Relaxed structures from a DFT study of Cu on Al's site paired with one Al vacancy in Cu2Al3 (P-3m1)

They can include metastable forms and reference structures, such as a clean host or a free molecule. Learned potentials proposed many of the starting structures, and made any amorphous part.

A periodic cell (Al79Cu55), relaxed in r2SCAN:
134
Lattice="6.1526 -10.6565 0 -6.1526 -10.6565 0 0 0 -14.975" pbc="T T T"
Al 0 -21.309 -14.952
Al 0 -7.109 -14.952
Al 0 -14.195 -14.922
Al -2.045 -10.651 -14.946
Al 2.045 -10.651 -14.945
Al -4.09 -7.109 -14.929
Al 4.09 -7.11 -14.929
Cu 0 -9.467 -14.3
Cu 0 -16.576 -14.164
Cu -2.044 -13.018 -14.177
Cu 2.044 -13.018 -14.177
Cu -4.096 -9.47 -14.178
Cu 4.096 -9.47 -14.178
Cu -2.046 -5.927 -14.189
Cu 2.046 -5.927 -14.188
Cu 0 -2.364 -14.179
Al 0 -18.931 -13.204
Al -2.062 -15.39 -13.213
Al 2.061 -15.39 -13.213
Al -4.082 -11.849 -13.209
Al 4.082 -11.849 -13.21
Al -1.904 -8.373 -13.16
Al 1.904 -8.374 -13.16
Al 0 -4.734 -13.223
Al 0 -11.652 -13.145
Al -0.001 -16.516 -11.691
Al -1.969 -13.043 -11.711
Al 1.969 -13.043 -11.711
Al -4.077 -9.455 -11.732
Al 4.076 -9.455 -11.732
Al -2.054 -5.95 -11.737
Al 2.053 -5.95 -11.736
Al 0 -2.363 -11.725
Cu 0 -18.942 -10.771
Cu -2.067 -15.396 -10.77
Cu 2.066 -15.397 -10.77
Cu -4.089 -11.837 -10.773
Cu 4.09 -11.837 -10.774
Cu 0 -4.74 -10.779
Cu 0 -11.893 -10.714
Cu -2.094 -8.266 -10.724
Cu 2.094 -8.266 -10.723
Al -2.007 -10.643 -10.096
Al 2.007 -10.643 -10.096
Al 0 -7.143 -10.09
Al -2.035 -17.75 -9.957
Al 2.036 -17.75 -9.957
Al -4.096 -14.207 -9.998
Al 4.096 -14.207 -9.999
Al 0 0.001 -9.995
Cu 0.001 -14.248 -9.947
Cu 0 -9.476 -9.284
Cu 0 -16.604 -9.179
Cu -2.057 -13.013 -9.21
Cu 2.058 -13.013 -9.21
Cu -4.092 -9.479 -9.202
Cu 4.092 -9.478 -9.202
Cu -2.05 -5.919 -9.207
Cu 2.05 -5.919 -9.207
Cu 0 -2.369 -9.196
Al -2.001 -15.361 -8.266
Al 2.001 -15.361 -8.266
Al 0 -11.867 -8.273
Al -4.079 -11.836 -8.254
Al 4.08 -11.836 -8.254
Al -2.018 -8.303 -8.254
Al 2.018 -8.303 -8.254
Al 0 -4.758 -8.258
Al 0 -18.955 -8.237
Al -2.05 -13.022 -6.756
Al 2.05 -13.022 -6.756
Al -4.096 -9.469 -6.753
Al 0 -9.493 -6.789
Al 4.096 -9.469 -6.753
Al -2.072 -5.914 -6.765
Al 2.072 -5.914 -6.765
Al 0 -2.368 -6.758
Al 0 -16.583 -6.741
Cu 0 -18.951 -5.774
Cu -2.05 -15.391 -5.786
Cu 2.05 -15.391 -5.786
Cu -4.106 -11.84 -5.791
Cu 0 -11.84 -5.796
Cu 4.107 -11.84 -5.791
Cu -2.049 -8.286 -5.798
Cu 2.05 -8.286 -5.798
Cu 0 -4.735 -5.802
Al 0 -14.205 -4.994
Al -2.054 -10.657 -5
Al 2.054 -10.657 -5
Al -4.101 -7.105 -4.992
Al 0 -7.1 -5.025
Al 4.101 -7.105 -4.992
Al -2.049 -3.55 -5.003
Al 2.049 -3.55 -5.004
Al 0 -0.003 -4.997
Cu 0 -16.575 -4.194
Cu -2.053 -13.026 -4.202
Cu 2.053 -13.026 -4.202
Cu -4.107 -9.473 -4.2
Cu 0 -9.471 -4.229
Cu 4.107 -9.473 -4.2
Cu -2.053 -5.917 -4.212
Cu 2.053 -5.917 -4.212
Cu 0 -2.367 -4.203
Al -2.054 -8.284 -3.25
Al 2.054 -8.284 -3.25
Al 0 -4.741 -3.253
Al 0 -18.942 -3.231
Al -2.051 -15.391 -3.238
Al 2.051 -15.39 -3.238
Al -4.098 -11.839 -3.241
Al 0 -11.847 -3.246
Al 4.098 -11.839 -3.241
Al 0 -9.473 -1.79
Al -2.055 -5.924 -1.752
Al 2.055 -5.924 -1.752
Al 0 -16.574 -1.73
Al -2.044 -13.023 -1.742
Al 2.044 -13.023 -1.742
Al -4.099 -9.468 -1.741
Al 4.099 -9.468 -1.741
Al 0 -2.365 -1.745
Cu 0 -18.939 -0.775
Cu -2.047 -15.394 -0.783
Cu 2.047 -15.394 -0.783
Cu -4.1 -11.837 -0.782
Cu 0 -11.845 -0.782
Cu 4.099 -11.837 -0.782
Cu -2.055 -8.283 -0.79
Cu 2.055 -8.283 -0.789
Cu 0 -4.74 -0.795
Al -4.1 -14.209 0.001
Al 4.1 -14.209 0.001

A periodic cell (Al79Cu55), relaxed in r2SCAN:
134
Lattice="6.1526 -10.6565 0 -6.1526 -10.6565 0 0 0 -14.975" pbc="T T T"
Al -2.048 -10.657 -14.97
Al -4.101 -7.103 -14.97
Al -0.001 -0.001 -14.947
Cu -0.001 -16.578 -14.175
Cu -2.052 -13.025 -14.175
Cu 2.052 -13.024 -14.195
Cu -4.102 -9.473 -14.168
Cu -0.001 -9.466 -14.189
Cu 4.106 -9.469 -14.18
Cu -2.045 -5.925 -14.189
Cu 2.049 -5.922 -14.193
Cu 0.006 -2.366 -14.18
Al 0 -18.923 -13.202
Al -2.052 -15.394 -13.223
Al 2.055 -15.402 -13.22
Al -4.082 -11.852 -13.202
Al -0.005 -11.833 -13.22
Al 4.091 -11.847 -13.213
Al -2.049 -8.288 -13.216
Al 2.053 -8.291 -13.227
Al -0.001 -4.733 -13.227
Al 0.005 -16.515 -11.695
Al -1.993 -13.052 -11.695
Al 2 -13.055 -11.744
Al -4.104 -9.474 -11.71
Al -0.001 -9.484 -11.726
Al 4.108 -9.48 -11.722
Al -2.061 -5.915 -11.726
Al 2.055 -5.918 -11.731
Al -0.004 -2.359 -11.722
Cu 0.006 -18.943 -10.761
Cu -2.062 -15.399 -10.769
Cu 2.06 -15.401 -10.753
Cu -4.097 -11.837 -10.761
Cu -0.002 -11.829 -10.754
Cu 4.104 -11.839 -10.76
Cu -2.054 -8.291 -10.766
Cu 2.055 -8.295 -10.775
Cu -0.003 -4.73 -10.775
Al -2.043 -17.758 -9.982
Al -4.095 -14.204 -9.982
Al 4.09 -14.206 -9.953
Al 2.048 -10.669 -9.953
Al 0.002 -7.103 -9.994
Al 2.05 -17.743 -9.938
Cu -0.007 -14.214 -9.946
Al -2.035 -10.667 -9.938
Al 6.142 -10.663 -9.932
Cu 2.061 -13.02 -9.32
Cu 0.011 -16.585 -9.195
Cu -2.053 -13.012 -9.195
Cu -4.099 -9.471 -9.181
Cu 0.003 -9.479 -9.202
Cu 4.097 -9.481 -9.194
Cu -2.054 -5.915 -9.203
Cu 2.059 -5.916 -9.2
Cu -0.01 -2.368 -9.194
Al -1.992 -15.359 -8.265
Al -0.007 -18.936 -8.231
Al 1.978 -15.189 -8.197
Al 0.14 -12.008 -8.198
Al -4.098 -11.852 -8.231
Al 3.933 -11.938 -8.163
Al -2.038 -8.282 -8.234
Al 2.049 -8.287 -8.24
Al 0.001 -4.738 -8.24
Al 0.027 -16.57 -6.75
Al -2.032 -13.006 -6.75
Al 0.001 -9.531 -6.766
Al 4.104 -9.507 -6.75
Al -2.1 -5.89 -6.766
Al 2.069 -5.91 -6.756
Al -4.1 -9.472 -6.733
Al -0.029 -2.349 -6.75
Cu -0.003 -18.948 -5.781
Cu -2.044 -15.39 -5.795
Cu -4.106 -11.842 -5.781
Cu -2.044 -8.285 -5.792
Cu 2.051 -8.297 -5.795
Cu -0.007 -4.732 -5.795
Cu 2.049 -15.441 -5.742
Cu -0.043 -11.82 -5.742
Cu 4.148 -11.814 -5.725
Al 0.036 -14.189 -5.107
Al 4.065 -14.188 -5.101
Al 2.051 -10.699 -5.103
Al -6.138 -10.648 -4.96
Al -2.064 -10.648 -4.969
Al -4.101 -7.12 -4.969
Al 0.002 -7.104 -5.037
Al 4.102 -7.106 -5.011
Al 2.05 -3.552 -5.011
Cu 2.05 -13.025 -4.285
Cu 0 -16.571 -4.209
Cu -2.045 -13.028 -4.209
Cu -4.101 -9.473 -4.177
Cu 0.007 -9.473 -4.219
Cu 4.097 -9.476 -4.206
Cu -2.047 -5.915 -4.219
Cu 2.052 -5.92 -4.213
Cu -0.005 -2.37 -4.206
Al -2.032 -15.383 -3.262
Al 2.051 -15.359 -3.26
Al 0.03 -11.858 -3.26
Al 2.05 -8.306 -3.265
Al -0.015 -4.729 -3.265
Al -0.006 -18.939 -3.237
Al 4.071 -11.858 -3.249
Al -4.099 -11.849 -3.237
Al -2.04 -8.283 -3.248
Al 0.007 -16.574 -1.754
Al -2.045 -13.021 -1.754
Al 2.049 -13.026 -1.778
Al 0 -9.479 -1.764
Al 4.105 -9.479 -1.753
Al -2.056 -5.918 -1.763
Al 2.054 -5.919 -1.77
Al -0.003 -2.362 -1.752
Al -4.102 -9.473 -1.734
Cu 0 -18.945 -0.777
Cu -2.051 -15.393 -0.8
Cu 2.053 -15.393 -0.799
Cu -4.102 -11.841 -0.776
Cu 0.001 -11.839 -0.799
Cu 4.102 -11.841 -0.79
Cu -2.047 -8.287 -0.789
Cu 2.051 -8.285 -0.804
Cu 0.003 -4.738 -0.804
Al 0 -14.209 0
Al 2.052 -10.653 -0.005
Al 0.002 -7.103 -0.012
Al 4.101 -7.103 -0.006
Al -2.047 -3.554 -0.005
Al 2.053 -3.554 -0.006

A periodic cell (Al79Cu55), relaxed in r2SCAN:
134
Lattice="6.1526 -10.6565 0 -6.1526 -10.6565 0 0 0 -14.975" pbc="T T T"
Al -4.087 -14.2 -14.956
Al 4.101 -14.206 -14.969
Al -4.103 -7.105 -14.966
Al 0.002 -7.106 -14.969
Al 6.151 -10.655 -14.937
Al 4.102 -7.106 -14.938
Cu -0.003 -16.57 -14.168
Cu 2.054 -13.029 -14.164
Cu -4.097 -9.478 -14.168
Cu -0.002 -9.467 -14.164
Cu 4.094 -9.477 -14.169
Cu -2.048 -5.918 -14.188
Cu 2.053 -5.917 -14.177
Cu 0.003 -2.367 -14.177
Cu -2.029 -13.012 -14.139
Al 0.014 -18.937 -13.201
Al 2.059 -15.386 -13.212
Al -2.056 -15.342 -13.192
Al -4.06 -11.87 -13.192
Al 4.073 -11.866 -13.201
Al 0.03 -11.823 -13.207
Al -2.041 -8.284 -13.212
Al 2.015 -8.3 -13.202
Al 0.003 -4.734 -13.217
Al -0.007 -16.518 -11.703
Al 1.874 -13.029 -11.664
Al -0.092 -9.622 -11.664
Al -4.054 -9.507 -11.702
Al 4.094 -9.477 -11.724
Al -2.06 -5.925 -11.722
Al 2.069 -5.919 -11.717
Al 0.009 -2.352 -11.717
Al -1.831 -12.898 -11.606
Cu -0.005 -18.947 -10.773
Cu -2.037 -15.368 -10.756
Cu 2.04 -15.392 -10.763
Cu -4.074 -11.839 -10.755
Cu 4.067 -11.84 -10.766
Cu -2.055 -8.297 -10.762
Cu 2.034 -8.318 -10.766
Cu 0.002 -4.734 -10.776
Al 2.044 -17.764 -9.983
Al -4.099 -14.206 -9.999
Cu 0.004 -14.132 -10.013
Cu -1.981 -10.692 -10.013
Al 1.954 -10.712 -10.029
Al -0.005 -7.104 -9.999
Al 4.099 -7.1 -9.976
Al -2.054 -3.557 -9.998
Al 0.001 -0.004 -9.975
Cu -0.004 -16.574 -9.208
Cu -2.102 -13.054 -9.191
Cu 2.082 -13.025 -9.201
Cu -4.102 -9.477 -9.208
Cu 4.068 -9.492 -9.211
Cu 0.015 -9.444 -9.202
Cu -2.057 -5.924 -9.196
Cu 2.05 -5.913 -9.19
Cu 0.006 -2.372 -9.19
Al -0.063 -11.877 -8.503
Al -0.007 -18.948 -8.255
Al -2.007 -15.355 -8.259
Al 2.002 -15.357 -8.267
Al -4.046 -11.821 -8.258
Al -2.044 -8.349 -8.267
Al 4.097 -11.852 -8.241
Al 2.038 -8.287 -8.241
Al -0.004 -4.738 -8.244
Al -0.001 -16.581 -6.759
Al -2.033 -13.014 -6.762
Al 2.018 -13.001 -6.774
Al -4.106 -9.47 -6.758
Al 0.004 -9.513 -6.774
Al 4.095 -9.476 -6.757
Al -2.072 -5.933 -6.767
Al 2.069 -5.911 -6.754
Al 0.017 -2.357 -6.753
Cu -0.006 -18.948 -5.79
Cu -2.047 -15.396 -5.786
Cu 2.048 -15.39 -5.799
Cu -4.103 -11.836 -5.786
Cu -0.002 -11.841 -5.849
Cu 4.103 -11.839 -5.786
Cu -2.05 -8.292 -5.799
Cu 2.053 -8.288 -5.786
Cu -0.002 -4.737 -5.788
Al 2.049 -17.762 -5.001
Al -4.098 -14.206 -5
Al -0.001 -14.198 -5.01
Al 4.098 -14.206 -5.023
Al -2.042 -10.662 -5.01
Al 2.041 -10.662 -5.01
Al 6.151 -10.656 -4.992
Al 0 -7.109 -5.023
Al 4.101 -7.105 -4.992
Cu -0.002 -16.572 -4.204
Cu -2.054 -13.026 -4.196
Cu 2.055 -13.026 -4.208
Cu -4.098 -9.476 -4.204
Cu 0.001 -9.468 -4.208
Cu 4.097 -9.475 -4.201
Cu -2.046 -5.918 -4.216
Cu 2.048 -5.92 -4.202
Cu -0.001 -2.37 -4.202
Al 2.052 -15.39 -3.252
Al -0.002 -11.842 -3.262
Al -2.048 -8.289 -3.252
Al 0.001 -18.944 -3.243
Al -2.05 -15.388 -3.24
Al -4.097 -11.842 -3.239
Al 4.099 -11.844 -3.243
Al 2.046 -8.288 -3.243
Al 0.001 -4.736 -3.246
Al -2.051 -5.92 -1.758
Al -0.001 -16.577 -1.743
Al -2.051 -13.025 -1.735
Al 2.049 -13.024 -1.748
Al -4.103 -9.473 -1.743
Al -0.001 -9.474 -1.749
Al 4.104 -9.471 -1.741
Al 2.058 -5.921 -1.746
Al 0.003 -2.361 -1.746
Cu -0.001 -18.945 -0.785
Cu -2.049 -15.399 -0.78
Cu 2.055 -15.395 -0.794
Cu -4.106 -11.836 -0.779
Cu -0.001 -11.841 -0.797
Cu 4.105 -11.839 -0.784
Cu -2.05 -8.284 -0.794
Cu 2.053 -8.286 -0.784
Cu 0.005 -4.733 -0.788
Al 0.002 -14.207 -0.003
Al -2.048 -10.655 -0.003
Al 2.049 -10.658 -0.009

A periodic cell (Al79Cu55), relaxed in r2SCAN:
134
Lattice="6.1526 -10.6565 0 -6.1526 -10.6565 0 0 0 -14.975" pbc="T T T"
Al 0.001 0 -14.963
Cu 0.001 -16.577 -14.191
Cu -2.051 -13.024 -14.191
Cu 2.052 -13.024 -14.191
Cu -4.1 -9.472 -14.184
Cu 0.001 -9.475 -14.177
Cu 4.102 -9.472 -14.184
Cu -2.052 -5.919 -14.177
Cu 2.054 -5.919 -14.177
Cu 0.001 -2.369 -14.184
Al 0.001 -18.924 -13.222
Al -2.038 -15.385 -13.205
Al 2.039 -15.385 -13.205
Al -4.083 -11.851 -13.222
Al 0.001 -11.855 -13.205
Al 4.085 -11.851 -13.222
Al -2.046 -8.286 -13.218
Al 2.047 -8.286 -13.218
Al 0.001 -4.741 -13.218
Al 0.001 -16.547 -11.713
Al -2.025 -13.039 -11.713
Al 2.026 -13.039 -11.713
Al -4.11 -9.477 -11.733
Al 0.001 -9.496 -11.722
Al 4.111 -9.477 -11.733
Al -2.071 -5.908 -11.722
Al 2.072 -5.908 -11.722
Al 0.001 -2.358 -11.733
Cu 0.001 -18.959 -10.784
Cu -4.114 -11.833 -10.784
Cu 4.115 -11.833 -10.784
Cu -2.062 -8.295 -10.764
Cu 2.064 -8.295 -10.764
Cu 0.001 -4.722 -10.764
Cu -2.016 -15.373 -10.745
Cu 2.017 -15.373 -10.745
Cu 0.001 -11.88 -10.745
Al -2.025 -17.731 -9.981
Al 2.026 -17.732 -9.981
Al -4.063 -14.201 -9.981
Al 4.065 -14.201 -9.981
Al -2.038 -10.693 -9.981
Al 2.039 -10.693 -9.981
Al 0.001 -7.104 -10.01
Al 0.001 0 -9.978
Cu 0.001 -16.48 -9.22
Cu -1.967 -13.072 -9.22
Cu 1.968 -13.072 -9.22
Cu -4.091 -9.466 -9.194
Cu 0.001 -9.451 -9.193
Cu 4.092 -9.466 -9.194
Cu -2.031 -5.931 -9.193
Cu 2.033 -5.931 -9.193
Cu 0.001 -2.379 -9.194
Al 0.001 -18.904 -8.251
Al -4.066 -11.861 -8.251
Al 4.067 -11.861 -8.251
Al -2.088 -15.414 -8.244
Al 2.09 -15.415 -8.244
Al 0.001 -11.796 -8.244
Al -2.043 -8.284 -8.227
Al 2.044 -8.284 -8.227
Al 0.001 -4.745 -8.227
Cu 0.001 -14.208 -7.486
Al 0.001 -16.621 -6.732
Al -2.088 -13.002 -6.732
Al 2.09 -13.002 -6.732
Al -4.108 -9.476 -6.749
Al 0.001 -9.513 -6.726
Al 4.11 -9.476 -6.749
Al -2.085 -5.9 -6.726
Al 2.087 -5.9 -6.726
Al 0.001 -2.359 -6.749
Cu 0.001 -18.966 -5.784
Cu -1.967 -15.345 -5.756
Cu 1.968 -15.345 -5.756
Cu 0.001 -11.937 -5.756
Cu -4.12 -11.829 -5.784
Cu 4.121 -11.829 -5.784
Cu -2.06 -8.294 -5.782
Cu 2.061 -8.294 -5.782
Cu 0.001 -4.724 -5.782
Al -2.038 -17.724 -4.995
Al 2.039 -17.724 -4.995
Al -4.063 -14.216 -4.995
Al 4.065 -14.216 -4.995
Al -2.025 -10.685 -4.995
Al 2.026 -10.685 -4.995
Al 0.001 -7.104 -4.999
Al 0.001 0 -4.966
Cu 0.001 -16.537 -4.231
Cu -2.016 -13.044 -4.231
Cu 2.017 -13.044 -4.231
Cu -4.089 -9.465 -4.212
Cu 0.001 -9.457 -4.193
Cu 4.09 -9.465 -4.213
Cu -2.037 -5.927 -4.193
Cu 2.038 -5.928 -4.193
Cu 0.001 -2.382 -4.212
Al 0.001 -18.921 -3.255
Al -2.025 -15.378 -3.264
Al 2.027 -15.378 -3.263
Al -4.08 -11.852 -3.254
Al 0.001 -11.869 -3.263
Al 4.082 -11.852 -3.255
Al -2.041 -8.283 -3.243
Al 2.043 -8.283 -3.243
Al 0.001 -4.746 -3.243
Al 0.001 -16.562 -1.771
Al -2.038 -13.032 -1.771
Al 2.039 -13.032 -1.771
Al -4.106 -9.475 -1.758
Al 0.001 -9.492 -1.754
Al 4.107 -9.475 -1.758
Al -2.068 -5.91 -1.754
Al 2.069 -5.91 -1.754
Al 0.001 -2.362 -1.758
Cu 0.001 -18.942 -0.799
Cu -2.051 -15.393 -0.785
Cu 2.052 -15.393 -0.785
Cu -4.099 -11.842 -0.799
Cu 0.001 -11.839 -0.785
Cu 4.1 -11.842 -0.799
Cu -2.051 -8.289 -0.792
Cu 2.052 -8.289 -0.792
Cu 0.001 -4.735 -0.792
Al -2.049 -17.759 -0.001
Al -4.099 -14.208 -0.001
Al 0.001 -14.208 -0.001
Al -2.049 -10.658 -0.001
Al 2.051 -10.658 -0.001
Al -4.102 -7.103 -0.001
Al 0.001 -7.104 -0.013
Al -2.052 -3.552 -0.001
